Relaxed structures: Sc2O3

In Sc2O3, a fraction x of the Sc atoms was replaced by Y. Every composition used one cell of 20 atoms with 8 of these sites, and the atoms and the lattice relaxed.

Sc2O3 (Pnma), relaxed in r2SCAN:
{"group": "Pnma", "cell": {"a": 5.613, "b": 3.049, "c": 12.066}, "sites": [["O", "4c", 0.026, 0.25, 0.6052], ["O", "4c", 0.1352, 0.75, 0.9353], ["O", "4c", 0.1354, 0.25, 0.2203], ["Sc", "4c", 0.178, 0.25, 0.8015], ["Sc", "4c", 0.2395, 0.75, 0.549]]}

YSc3O6 (Pmn21), relaxed in r2SCAN:
{"group": "Pmn2_1", "cell": {"a": 3.118, "b": 5.728, "c": 12.383}, "sites": [["O", "2a", 0, 0.1159, 0.4271], ["O", "2a", 0, 0.2845, 0.8991], ["O", "2a", 0, 0.3917, 0.2797], ["O", "2a", 0, 0.6063, 0.062], ["O", "2a", 0, 0.776, 0.6222], ["O", "2a", 0, 0.8744, 0.2245], ["Sc", "2a", 0, 0.4443, 0.6963], ["Sc", "2a", 0, 0.4989, 0.4438], ["Sc", "2a", 0, 0.9383, 0.7968], ["Y", "2a", 0, 0.0108, 0.0485]]}

YSc3O6 (Pmn21), relaxed in PBEsol:
{"group": "Pmn2_1", "cell": {"a": 3.102, "b": 5.697, "c": 12.245}, "sites": [["O", "2a", 0, 0.1155, 0.4267], ["O", "2a", 0, 0.2861, 0.8973], ["O", "2a", 0, 0.3916, 0.2799], ["O", "2a", 0, 0.6088, 0.0627], ["O", "2a", 0, 0.7713, 0.6216], ["O", "2a", 0, 0.8772, 0.2241], ["Sc", "2a", 0, 0.4358, 0.699], ["Sc", "2a", 0, 0.4985, 0.4457], ["Sc", "2a", 0, 0.93, 0.7953], ["Y", "2a", 0, 0.0132, 0.0476]]}

YSc3O6 (Pmn21), relaxed in HSE06:
{"group": "Pmn2_1", "cell": {"a": 3.115, "b": 5.718, "c": 12.419}, "sites": [["O", "2a", 0, 0.1161, 0.4276], ["O", "2a", 0, 0.2827, 0.9005], ["O", "2a", 0, 0.3914, 0.2794], ["O", "2a", 0, 0.6032, 0.0611], ["O", "2a", 0, 0.7824, 0.6232], ["O", "2a", 0, 0.8707, 0.2247], ["Sc", "2a", 0, 0.4533, 0.6939], ["Sc", "2a", 0, 0.4993, 0.4418], ["Sc", "2a", 0, 0.9477, 0.7982], ["Y", "2a", 0, 0.0075, 0.0494]]}

YScO3 (Pmn21), relaxed in r2SCAN:
{"group": "Pmn2_1", "cell": {"a": 3.163, "b": 6.036, "c": 12.211}, "sites": [["O", "2a", 0, 0.1374, 0.4356], ["O", "2a", 0, 0.2546, 0.8852], ["O", "2a", 0, 0.4203, 0.2768], ["O", "2a", 0, 0.6105, 0.0758], ["O", "2a", 0, 0.8156, 0.5965], ["O", "2a", 0, 0.8968, 0.2154], ["Sc", "2a", 0, 0.3781, 0.715], ["Sc", "2a", 0, 0.9827, 0.0457], ["Y", "2a", 0, 0.5374, 0.462], ["Y", "2a", 0, 0.888, 0.7919]]}

YScO3 (Pmn21), relaxed in PBEsol:
{"group": "Pmn2_1", "cell": {"a": 3.149, "b": 5.98, "c": 12.142}, "sites": [["O", "2a", 0, 0.1363, 0.436], ["O", "2a", 0, 0.2546, 0.8849], ["O", "2a", 0, 0.418, 0.2767], ["O", "2a", 0, 0.6101, 0.0756], ["O", "2a", 0, 0.8131, 0.5974], ["O", "2a", 0, 0.8952, 0.2156], ["Sc", "2a", 0, 0.381, 0.7139], ["Sc", "2a", 0, 0.9836, 0.0463], ["Y", "2a", 0, 0.5361, 0.4612], ["Y", "2a", 0, 0.8898, 0.7924]]}

Y7ScO12 (Pm), relaxed in PBEsol:
{"group": "Pm", "cell": {"a": 5.891, "b": 3.265, "c": 12.83, "beta": 90.44}, "sites": [["O", "1a", 0.02, 0, 0.6054], ["O", "1a", 0.1446, 0, 0.2274], ["O", "1a", 0.3514, 0, 0.4328], ["O", "1a", 0.5334, 0, 0.8883], ["O", "1a", 0.6199, 0, 0.2809], ["O", "1a", 0.8716, 0, 0.0678], ["O", "1b", 0.143, 0.5, 0.9372], ["O", "1b", 0.3741, 0.5, 0.7178], ["O", "1b", 0.4888, 0.5, 0.1001], ["O", "1b", 0.6343, 0.5, 0.5598], ["O", "1b", 0.8776, 0.5, 0.7795], ["O", "1b", 0.9764, 0.5, 0.3875], ["Sc", "1b", 0.2931, 0.5, 0.3095], ["Y", "1a", 0.1844, 0, 0.8035], ["Y", "1a", 0.2635, 0, 0.0547], ["Y", "1a", 0.6817, 0, 0.6984], ["Y", "1a", 0.75, 0, 0.4472], ["Y", "1b", 0.2368, 0.5, 0.5501], ["Y", "1b", 0.7455, 0.5, 0.9508], ["Y", "1b", 0.8098, 0.5, 0.2013]]}

Y7ScO12 (Pm), relaxed in HSE06:
{"group": "Pm", "cell": {"a": 5.928, "b": 3.276, "c": 12.963, "beta": 90.5}, "sites": [["O", "1a", 0.0211, 0, 0.6041], ["O", "1a", 0.145, 0, 0.2281], ["O", "1a", 0.3497, 0, 0.433], ["O", "1a", 0.5389, 0, 0.8867], ["O", "1a", 0.6236, 0, 0.2808], ["O", "1a", 0.8724, 0, 0.0669], ["O", "1b", 0.1448, 0.5, 0.9377], ["O", "1b", 0.3755, 0.5, 0.7179], ["O", "1b", 0.4893, 0.5, 0.0962], ["O", "1b", 0.6334, 0.5, 0.5593], ["O", "1b", 0.8812, 0.5, 0.779], ["O", "1b", 0.9737, 0.5, 0.3897], ["Sc", "1b", 0.2789, 0.5, 0.3139], ["Y", "1a", 0.1915, 0, 0.8054], ["Y", "1a", 0.2621, 0, 0.056], ["Y", "1a", 0.6878, 0, 0.6977], ["Y", "1a", 0.7471, 0, 0.4467], ["Y", "1b", 0.2367, 0.5, 0.5522], ["Y", "1b", 0.7467, 0.5, 0.9497], ["Y", "1b", 0.8006, 0.5, 0.199]]}
